Relaxed structures from a DFT study of an adlayer of CH3O on Si/Ti-terminated C54-TiSi2(131) (axes a < b < c)

They can include metastable forms and reference structures, such as a clean host or a free molecule. Learned potentials proposed many of the starting structures, and made any amorphous part.

A slab (C15H45O15Si48Ti24), relaxed in rev-vdW-DF2 with the first 36 atoms held:
147
Lattice="11.2998 0 0 -0.3276 9.7828 0 0 0 25" pbc="T T F"
Ti 2.534 0.134 6.02
Si -0.004 1.211 6
Si 8.731 2.317 6.04
Ti 6.192 3.394 6.02
Si 3.653 4.472 6
Si 1.088 5.578 6.04
Ti 9.849 6.655 6.02
Si 7.311 7.733 6
Si 4.746 8.839 6.04
Si 6.667 0.95 6.575
Si 4.103 2.057 6.615
Ti 1.564 3.134 6.596
Si 10.325 4.211 6.575
Si 7.76 5.317 6.615
Ti 5.221 6.395 6.596
Si 2.682 7.472 6.575
Si 0.117 8.578 6.615
Ti 8.879 9.656 6.596
Si 4.083 0.167 8.302
Si 1.518 1.274 8.342
Ti 10.279 2.351 8.322
Si 7.74 3.428 8.302
Si 5.175 4.535 8.342
Ti 2.636 5.612 8.322
Si 0.098 6.689 8.302
Si 8.832 7.796 8.342
Ti 6.294 8.873 8.322
Si 8.189 1.013 8.918
Ti 5.651 2.09 8.898
Si 3.112 3.168 8.878
Si 0.547 4.274 8.918
Ti 9.308 5.351 8.898
Si 6.769 6.428 8.878
Si 4.204 7.535 8.918
Ti 1.666 8.612 8.898
Si 10.427 9.69 8.878
Ti 3.085 1.267 10.527
Ti 6.742 4.527 10.525
Ti 10.4 7.79 10.528
Si 0.506 2.415 10.57
Si 4.162 5.675 10.57
Si 7.822 8.935 10.568
Si 5.627 0.23 10.736
Si 9.283 3.491 10.734
Si 1.64 6.752 10.736
Si 0.95 0.004 11.2
Ti 9.759 1.016 11.171
Si 4.607 3.264 11.199
Ti 2.116 4.276 11.172
Si 8.265 6.524 11.198
Ti 5.774 7.536 11.17
Si 10.964 5.403 11.45
Si 7.308 2.142 11.451
Si 3.322 8.664 11.45
Si 4.527 1.373 12.682
Si 8.183 4.635 12.68
Si 0.546 7.9 12.683
Si 2.092 2.32 12.752
Si 5.755 5.578 12.751
Si 9.41 8.847 12.752
Si 7.201 7.723 13.247
Ti 6.879 0.348 13.323
Si 11.183 1.198 13.258
Ti 10.536 3.607 13.317
Si 3.547 4.455 13.254
Ti 2.899 6.865 13.317
Ti 2.806 0.022 13.988
Ti 6.47 3.276 13.987
Ti 10.119 6.552 13.982
O 0.79 0.436 14.51
O 4.452 3.688 14.505
O 8.106 6.97 14.503
O 8.492 0.424 14.778
Si 9.02 2.052 14.79
O 0.848 3.703 14.771
Si 1.387 5.326 14.789
O 4.516 6.952 14.766
Si 5.033 8.583 14.788
O 9.817 4.766 14.947
O 6.159 1.493 14.964
O 2.183 8.017 14.963
H 1.761 2.088 15.643
H 5.429 5.332 15.627
H 7.607 5.462 15.725
H 9.073 8.596 15.66
C 0.329 0.019 15.779
O 3.167 0.636 15.796
H 4.003 2.202 15.768
C 3.987 3.28 15.777
O 6.84 3.88 15.798
C 7.627 6.541 15.761
O 10.485 7.155 15.794
H 0.033 8.723 15.769
H 10.613 0.371 15.931
H 0.016 2.261 15.95
C 0.959 2.786 15.867
H 2.977 3.649 15.931
H 3.687 5.514 15.949
C 4.632 6.033 15.859
H 6.631 6.943 15.927
C 8.273 9.296 15.88
H 7.328 8.774 15.964
C 10.045 4.667 16.347
C 6.397 1.397 16.363
C 2.415 7.917 16.362
O 9.232 2.13 16.458
O 1.581 5.413 16.455
H 8.28 6.916 16.549
O 5.22 8.666 16.457
H 0.959 0.443 16.561
H 6.667 0.395 16.634
H 4.626 3.696 16.556
H 10.308 3.663 16.616
H 2.743 6.929 16.627
H 7.203 2.044 16.67
H 10.852 5.31 16.661
H 3.182 8.603 16.679
H 8.785 0.036 16.817
H 1.143 3.306 16.806
H 4.83 6.548 16.798
H 5.493 1.668 16.917
H 9.137 4.939 16.894
H 1.494 8.13 16.914
C 3.137 0.838 17.179
C 6.816 4.086 17.179
C 10.456 7.35 17.176
H 2.956 1.901 17.432
H 6.661 5.153 17.43
H 10.306 8.416 17.436
H 4.096 0.56 17.648
H 7.768 3.785 17.648
H 0.103 7.039 17.649
H 2.352 0.257 17.695
H 6.017 3.526 17.697
H 9.651 6.792 17.687
C 9.476 1.893 17.81
C 1.831 5.167 17.804
C 5.459 8.416 17.807
H 2.622 4.405 17.941
H 6.254 7.658 17.948
H 10.26 1.126 17.954
H 8.557 1.555 18.325
H 9.819 2.822 18.307
H 0.916 4.816 18.319
H 2.167 6.094 18.308
H 4.542 8.058 18.313
H 5.787 9.344 18.317

A slab (C15H45O15Si48Ti24), relaxed in rev-vdW-DF2 with the first 36 atoms held:
147
Lattice="11.2998 0 0 -0.3276 9.7828 0 0 0 25" pbc="T T F"
Ti 2.534 0.134 6.02
Si -0.004 1.211 6
Si 8.731 2.317 6.04
Ti 6.192 3.394 6.02
Si 3.653 4.472 6
Si 1.088 5.578 6.04
Ti 9.849 6.655 6.02
Si 7.311 7.733 6
Si 4.746 8.839 6.04
Si 6.667 0.95 6.575
Si 4.103 2.057 6.615
Ti 1.564 3.134 6.596
Si 10.325 4.211 6.575
Si 7.76 5.317 6.615
Ti 5.221 6.395 6.596
Si 2.682 7.472 6.575
Si 0.117 8.578 6.615
Ti 8.879 9.656 6.596
Si 4.083 0.167 8.302
Si 1.518 1.274 8.342
Ti 10.279 2.351 8.322
Si 7.74 3.428 8.302
Si 5.175 4.535 8.342
Ti 2.636 5.612 8.322
Si 0.098 6.689 8.302
Si 8.832 7.796 8.342
Ti 6.294 8.873 8.322
Si 8.189 1.013 8.918
Ti 5.651 2.09 8.898
Si 3.112 3.168 8.878
Si 0.547 4.274 8.918
Ti 9.308 5.351 8.898
Si 6.769 6.428 8.878
Si 4.204 7.535 8.918
Ti 1.666 8.612 8.898
Si 10.427 9.69 8.878
Ti 3.086 1.268 10.53
Ti 6.743 4.528 10.528
Ti 10.4 7.788 10.523
Si 0.509 2.413 10.566
Si 4.162 5.677 10.573
Si 7.817 8.936 10.571
Si 5.625 0.23 10.737
Si 9.286 3.49 10.737
Si 1.641 6.752 10.732
Si 0.951 0.001 11.198
Ti 9.758 1.012 11.168
Si 4.606 3.266 11.201
Ti 2.116 4.279 11.171
Si 8.263 6.526 11.198
Ti 5.774 7.536 11.175
Si 3.32 8.666 11.449
Si 7.309 2.143 11.454
Si 10.965 5.404 11.453
Si 4.533 1.376 12.685
Si 8.187 4.634 12.681
Si 0.541 7.896 12.679
Si 9.418 8.834 12.749
Si 2.09 2.331 12.751
Si 5.754 5.578 12.754
Si 11.176 1.208 13.245
Ti 6.884 0.341 13.323
Ti 10.541 3.616 13.328
Si 3.542 4.457 13.261
Ti 2.895 6.868 13.31
Si 7.216 7.71 13.257
Ti 2.786 0.04 13.97
Ti 6.476 3.285 14.003
Ti 10.142 6.528 13.995
O 0.782 0.463 14.503
O 4.45 3.688 14.51
O 8.12 6.941 14.512
O 8.507 0.427 14.764
Si 8.998 2.068 14.789
O 0.855 3.673 14.785
Si 1.381 5.303 14.79
O 4.504 6.979 14.768
Si 5.065 8.592 14.793
O 2.175 8.034 14.929
O 6.172 1.494 14.979
O 9.818 4.746 14.977
H 5.413 5.361 15.637
H 9.094 8.586 15.618
H 1.749 2.063 15.684
H -0.097 8.73 15.697
C 0.293 0.025 15.754
O 3.164 0.633 15.787
H 4.044 2.198 15.782
C 3.991 3.275 15.782
O 6.812 3.912 15.805
H 7.7 5.464 15.793
C 7.662 6.541 15.789
O 10.518 7.13 15.805
H 10.615 0.464 15.933
C 0.951 2.769 15.893
H 2.968 3.609 15.926
H 3.667 5.531 15.935
C 4.61 6.058 15.86
H 6.644 6.89 15.938
C 8.303 9.291 15.856
H 0.002 2.254 15.975
H 7.356 8.775 15.957
C 2.394 7.935 16.33
C 6.401 1.393 16.378
C 10.063 4.652 16.375
H 0.964 0.36 16.544
O 9.175 2.154 16.46
O 1.605 5.374 16.459
O 5.245 8.684 16.459
H 6.778 0.422 16.642
H 10.319 3.647 16.65
H 4.61 3.717 16.562
H 2.626 6.923 16.6
H 8.292 6.978 16.565
H 3.218 8.556 16.648
H 7.131 2.113 16.703
H 10.88 5.289 16.677
H 8.841 0.022 16.793
H 1.131 3.297 16.828
H 4.787 6.574 16.803
H 5.468 1.558 16.928
H 9.166 4.937 16.934
H 1.492 8.233 16.871
C 3.133 0.822 17.17
C 6.779 4.119 17.186
C 10.498 7.339 17.186
H 3.001 1.889 17.435
H 6.577 5.179 17.435
H 10.347 8.407 17.434
H 4.071 0.491 17.646
H 2.317 0.275 17.678
H 6.004 3.525 17.704
H 7.742 3.86 17.656
H 9.697 6.783 17.705
H 0.149 7.035 17.654
C 9.414 1.901 17.81
C 1.863 5.144 17.809
C 5.501 8.431 17.806
H 2.642 4.37 17.948
H 6.294 7.67 17.935
H 10.218 1.152 17.95
H 8.501 1.53 18.312
H 9.731 2.83 18.324
H 0.948 4.816 18.338
H 2.221 6.073 18.297
H 4.589 8.075 18.322
H 5.836 9.357 18.312

A slab (C15H45O15Si48Ti24), relaxed in rev-vdW-DF2 with the first 36 atoms held:
147
Lattice="11.2998 0 0 -0.3276 9.7828 0 0 0 25" pbc="T T F"
Ti 2.534 0.134 6.02
Si -0.004 1.211 6
Si 8.731 2.317 6.04
Ti 6.192 3.394 6.02
Si 3.653 4.472 6
Si 1.088 5.578 6.04
Ti 9.849 6.655 6.02
Si 7.311 7.733 6
Si 4.746 8.839 6.04
Si 6.667 0.95 6.575
Si 4.103 2.057 6.615
Ti 1.564 3.134 6.596
Si 10.325 4.211 6.575
Si 7.76 5.317 6.615
Ti 5.221 6.395 6.596
Si 2.682 7.472 6.575
Si 0.117 8.578 6.615
Ti 8.879 9.656 6.596
Si 4.083 0.167 8.302
Si 1.518 1.274 8.342
Ti 10.279 2.351 8.322
Si 7.74 3.428 8.302
Si 5.175 4.535 8.342
Ti 2.636 5.612 8.322
Si 0.098 6.689 8.302
Si 8.832 7.796 8.342
Ti 6.294 8.873 8.322
Si 8.189 1.013 8.918
Ti 5.651 2.09 8.898
Si 3.112 3.168 8.878
Si 0.547 4.274 8.918
Ti 9.308 5.351 8.898
Si 6.769 6.428 8.878
Si 4.204 7.535 8.918
Ti 1.666 8.612 8.898
Si 10.427 9.69 8.878
Ti 3.086 1.296 10.54
Ti 10.375 7.825 10.528
Si 0.499 2.353 10.59
Ti 6.739 4.571 10.63
Si 4.17 5.66 10.626
Si 5.56 0.233 10.711
Si 9.243 3.458 10.663
Si 1.588 6.753 10.694
Si 7.854 8.943 10.751
Si 4.593 3.292 11.124
Si 3.159 8.602 11.137
Si 0.679 9.719 11.115
Si 7.157 2.122 11.238
Ti 2.072 4.263 11.242
Si 10.902 5.465 11.223
Si 8.326 6.501 11.266
Ti 5.706 7.58 11.498
Ti 9.764 1.069 11.573
Si 2.125 2.005 12.74
Si 4.43 1.351 12.791
Ti 10.832 3.592 12.835
Si 8.296 4.399 12.777
Si 5.653 5.479 12.884
Ti 3.079 6.674 12.899
Si 10.523 8.752 12.879
Ti 6.862 0.42 13.091
Si 7.479 7.471 13.322
Si 3.653 3.714 13.568
Ti 9.94 6.356 13.562
Si 4.281 8.812 13.556
Si 8.693 2.187 13.707
Si 0.186 1.205 13.836
Ti 6.173 3.189 14.03
Si 0.932 7.651 14.12
O 2.792 5.105 14.22
O 7.475 8.828 14.387
O 0.127 2.931 14.59
O 8.048 6.426 14.601
H 9.507 0.04 14.93
O 6.518 1.389 14.904
H 3.328 6.972 14.92
O 4.181 3.126 15.145
C 3.415 5.904 15.221
O 9.255 1.996 15.304
H 2.048 2.718 15.258
H 4.479 5.654 15.323
C 8.539 9.037 15.309
O 0.599 0.568 15.444
O 4.041 8.747 15.443
Ti 2.193 9.545 15.44
C 1.131 3.253 15.524
H 1.285 4.328 15.518
O 10.54 5.779 15.487
H 9.133 8.136 15.467
H 9.006 4.404 15.686
H 6.388 6.16 15.75
O 6.609 3.959 15.855
C 7.415 6.512 15.874
H 4.974 0.887 16.184
C 6.05 1.065 16.19
H 2.864 5.816 16.165
C 9.856 4.793 16.256
H 7.428 7.529 16.266
H 8.102 9.339 16.269
Si 0.342 6.922 16.385
H 5.751 8.059 16.361
H 0.841 2.934 16.532
C 3.957 3.499 16.504
H 10.541 3.98 16.48
H 6.581 0.181 16.562
C 8.749 2.109 16.608
H 7.824 2.659 16.576
H 7.944 5.894 16.583
C 4.698 8.203 16.587
H 10.335 0.082 16.728
C -0.02 0.618 16.735
H 2.893 3.638 16.709
H 4.468 4.419 16.774
O 2.886 0.848 16.924
H 6.247 1.88 16.888
H 4.248 7.245 16.877
O 1.654 8.09 16.957
H 8.576 1.126 17.068
H 11.12 1.647 17.064
H 4.331 2.69 17.131
C 6.622 4.199 17.226
H 9.516 5.234 17.204
H 9.464 2.638 17.258
O 1.063 5.682 17.311
O 10.339 7.486 17.297
H 0.65 0.111 17.427
H 4.598 8.902 17.428
H 6.088 5.132 17.51
H 7.649 4.307 17.631
H 6.155 3.397 17.834
C 2.682 1.299 18.23
H 2.287 2.33 18.238
C 2.169 7.959 18.293
H 2.667 6.985 18.41
H 0.895 3.99 18.473
C 0.685 5.074 18.522
H 2.891 8.752 18.496
C 10.112 7.906 18.619
H 1.965 0.677 18.796
H 3.635 1.307 18.797
H 10.913 5.191 18.75
H 9.02 7.926 18.789
H 10.496 8.924 18.816
H 1.357 8.024 19.034
H 1.264 5.488 19.371
H 10.558 7.228 19.366
